Relaxed point defects in HgZnBe2Te4 (P2221)

Each is one defect in a periodic cell, named by the atoms that it adds and removes. Nearby atoms may have rearranged, and its site needn't be the most stable one. Unless it was free, the lattice is the bulk crystal's, which may come from another functional.

One interstitial H atom (Be16HHg8Te32Zn8, charge +1), loosely relaxed in r2SCAN+rVV10:
65
Lattice="0 12.0042 0 -11.7529 6.0021 0 0 6.0021 11.9794" pbc="T T T"
Zn -4.445 3.02 0.029
Be -10.204 14.979 0.003
H -0.66 1.058 0.483
Te -8.667 16.429 1.24
Te -8.637 10.475 1.276
Te -5.867 7.315 1.504
Te -5.851 13.342 1.499
Te -11.734 13.807 1.488
Te -3.034 4.462 1.735
Te -11.58 7.944 1.661
Te -3.085 10.394 1.804
Be -4.438 6.012 3.007
Zn -7.253 9.007 3.007
Be -1.489 8.964 3.008
Hg -10.218 12.011 2.991
Be -4.451 12.042 3.015
Zn -7.274 15.001 3.009
Be -1.559 3.058 3.058
Hg -10.125 17.876 3.066
Te -3.019 7.554 4.284
Te -3.02 13.564 4.288
Te -11.728 10.222 4.507
Te -5.848 10.684 4.509
Te -11.747 16.177 4.501
Te -5.854 16.678 4.495
Te -8.683 7.568 4.716
Te -8.688 13.563 4.719
Hg -1.507 6 6.026
Be -10.213 9 5.99
Zn -4.429 9.006 6.004
Be -7.282 12.011 5.997
Hg -1.498 11.969 5.997
Be -10.201 15.003 5.988
Zn -4.447 15.008 6.002
Be -7.277 18.008 5.99
Te -8.666 16.437 7.245
Te -8.67 10.433 7.251
Te -5.862 7.334 7.48
Te -5.856 13.328 7.492
Te -11.725 13.814 7.482
Te -11.727 19.78 7.458
Te -3.03 10.439 7.742
Te -3.03 16.44 7.728
Hg -10.181 12.039 8.946
Zn -7.272 9 8.991
Be -1.467 9.01 8.986
Be -4.429 12.016 8.991
Zn -7.266 15.006 8.981
Be -1.491 14.967 8.951
Hg -10.205 17.992 8.962
Be -4.444 18.017 8.966
Te -3.036 7.596 10.245
Te -3.007 13.56 10.26
Te -11.657 22.158 10.4
Te -5.849 10.677 10.482
Te -11.713 16.204 10.486
Te -5.845 16.682 10.48
Te -8.681 13.573 10.716
Te -8.685 19.558 10.7
Hg -1.889 17.546 11.64
Be -7.276 12.007 11.976
Hg -1.479 11.99 11.976
Zn -4.466 14.966 11.972
Be -10.137 15.083 11.96
Be -7.258 18.027 11.971

One interstitial H atom (Be16HHg8Te32Zn8, charge -1), loosely relaxed in r2SCAN+rVV10:
65
Lattice="0 12.0042 0 -11.7529 6.0021 0 0 6.0021 11.9794" pbc="T T T"
Zn -4.434 3.02 0.022
Be -10.206 8.974 0.006
Zn -4.109 8.697 0.327
Te -8.695 10.459 1.247
H -2.962 7.734 1.297
Te -8.754 16.466 1.254
Te -5.971 7.289 1.549
Te -11.719 7.808 1.527
Te -5.912 13.382 1.5
Te -11.735 13.788 1.465
Te -3.036 4.485 1.716
Te -3.073 10.672 1.757
Be -2.223 8.472 2.219
Be -1.554 3.004 2.979
Be -4.532 5.961 3.035
Zn -7.333 9.02 3.008
Hg -10.232 11.996 3
Be -4.505 12.114 3.048
Zn -7.372 15.015 2.985
Hg -10.318 17.927 3.095
Te -3.131 7.532 4.264
Te -3.027 13.588 4.322
Te -0.002 10.064 4.464
Te -11.752 10.186 4.471
Te -5.895 10.703 4.495
Te -5.922 16.626 4.514
Te -8.725 7.56 4.723
Te -8.734 13.569 4.74
Hg -1.495 5.999 5.94
Hg -1.375 11.916 5.907
Be -10.234 9.005 5.993
Zn -4.457 9.024 5.982
Be -7.315 12.021 6.002
Zn -4.449 15.01 6.024
Be -10.221 15.081 6.009
Be -7.305 18.018 6
Te -8.717 10.459 7.262
Te -8.676 16.461 7.288
Te -5.876 7.34 7.484
Te -0.011 7.802 7.455
Te -5.893 13.341 7.499
Te -0.009 13.811 7.468
Te -3.036 10.469 7.679
Te -3.055 16.489 7.718
Be -1.553 8.986 8.943
Zn -7.306 9.001 8.978
Hg -10.278 12.016 8.979
Be -4.459 11.996 8.957
Be -1.545 15.005 8.954
Zn -7.25 15.062 9.035
Hg -10.256 18.017 8.974
Be -4.494 18.005 9.017
Te -3.052 7.577 10.247
Te -3.003 13.508 10.196
Te -11.697 16.104 10.41
Te -5.876 10.673 10.478
Te -0.013 16.185 10.462
Te -5.786 16.618 10.549
Te -8.7 13.553 10.69
Te -8.703 19.56 10.698
Hg -1.358 11.924 11.885
Be -7.253 17.99 11.942
Hg -1.442 18.044 11.935
Be -7.327 11.989 11.972
Be -10.237 20.995 11.958

One interstitial H atom (Be32HHg16Te64Zn16, atomic moments summing to 0.6 μB), relaxed in r2SCAN+rVV10:
129
Lattice="-11.7529 0 11.9794 11.7529 0 11.9794 -11.7529 12.0042 0" pbc="T T T"
H -0.542 0.958 0.52
Te -5.877 7.333 1.496
Te -3.049 4.442 1.738
Be -4.455 6.009 2.996
Zn -7.316 8.998 2.989
Hg -10.257 11.923 3.031
Be -1.52 3.074 3.055
Te -3.045 1.579 4.239
Te -5.879 4.67 4.487
Te -11.775 10.179 4.528
Te 0.014 4.23 4.555
Te 3.059 1.538 4.716
Te -8.714 7.54 4.705
Hg -1.559 0.012 5.989
Be 4.463 0 5.985
Zn -4.461 3.002 5.989
Be 1.571 3 5.996
Be -7.3 5.999 5.986
Hg -1.557 6.016 5.995
Be -10.198 8.998 5.991
Zn -4.466 9.002 5.984
Te -8.709 4.458 7.272
Te -8.708 10.462 7.26
Te -5.874 1.332 7.493
Te 5.874 1.326 7.479
Te 0.004 1.811 7.454
Te -5.882 7.329 7.482
Te -11.749 7.806 7.464
Te -3.05 4.425 7.727
Te -14.792 10.433 7.731
Te -3.046 10.424 7.722
Be -1.492 8.957 8.933
Be -4.448 0 8.985
Be 7.292 0 8.968
Zn -7.313 2.998 8.987
Be -1.494 3.003 8.98
Zn 4.449 2.997 8.984
Hg -10.308 5.989 8.996
Be -4.454 5.992 8.974
Hg 1.448 5.995 8.976
Be -13.24 9.006 8.986
Zn -7.317 9 8.973
Hg -10.301 12.001 8.979
Te -3.044 1.575 10.234
Te -14.794 7.579 10.238
Te -3.05 7.567 10.22
Te 0.051 10.079 10.416
Te -11.751 4.18 10.531
Te 0.005 4.188 10.508
Te -5.872 4.67 10.475
Te -11.748 10.198 10.514
Te -17.63 10.675 10.479
Te -5.883 10.671 10.468
Te -8.716 1.55 10.715
Te 3.049 1.538 10.697
Te -8.706 7.548 10.696
Te 3.064 7.519 10.695
Hg -1.687 11.75 11.8
Be -7.295 0.004 11.976
Hg -1.557 0.002 11.974
Zn -4.459 3 11.98
Be 1.563 2.999 11.977
Zn 7.297 2.994 11.981
Be -10.11 3.102 11.984
Hg -13.299 6.009 11.979
Be -7.259 6.035 11.968
Hg -1.563 5.995 11.961
Be 4.469 5.989 11.977
Zn -16.212 9.005 11.981
Be -10.189 9.009 11.98
Zn -4.476 8.989 11.96
Be 1.563 8.96 11.965
Be -7.292 12.002 11.975
Te -20.465 10.445 13.233
Te -8.64 4.527 13.27
Te 3.05 4.455 13.259
Te -8.7 10.463 13.26
Te 0.003 1.809 13.442
Te -11.751 7.82 13.446
Te -0.008 7.802 13.438
Te -5.876 1.328 13.478
Te 5.878 1.33 13.478
Te -5.861 7.338 13.483
Te -11.478 2.094 13.731
Te -3.039 4.425 13.719
Te -14.795 10.433 13.719
Te -3.095 10.382 13.745
Hg 1.45 0.002 14.972
Be 7.298 0.001 14.97
Zn -7.301 3.001 14.979
Be -1.488 2.998 14.973
Zn 4.442 2.998 14.976
Hg -10.293 6.023 14.982
Be -4.441 5.997 14.975
Hg 1.445 5.996 14.967
Be -13.248 9.005 14.977
Zn -7.302 9.007 14.974
Be -1.503 8.984 14.969
Be -16.202 12.002 14.974
Te -3.043 1.572 16.225
Te -14.807 7.581 16.222
Te -3.039 7.562 16.238
Te 0.007 4.188 16.503
Te -5.865 4.67 16.474
Te -11.747 10.196 16.501
Te -17.634 10.671 16.461
Te -5.873 10.679 16.475
Te 3.047 1.538 16.693
Te -8.689 7.553 16.698
Be 4.46 -0.001 17.975
Zn -4.453 2.999 17.974
Be 1.56 2.997 17.972
Be -7.284 6.002 17.971
Hg -1.546 5.992 17.976
Be -10.18 9.016 17.968
Zn -4.455 9.004 17.97
Hg -13.31 11.998 17.965
Te -8.694 4.459 19.249
Te -8.701 10.472 19.259
Te -0.005 1.809 19.437
Te -11.738 7.8 19.41
Te -5.866 7.333 19.471
Te -3.037 4.429 19.717
Hg 1.437 0.011 20.976
Be -1.495 2.99 20.969
Be -4.442 6.001 20.968
Zn -7.307 9.001 20.963
Te -3.084 1.584 22.187
Te -5.867 4.665 22.459
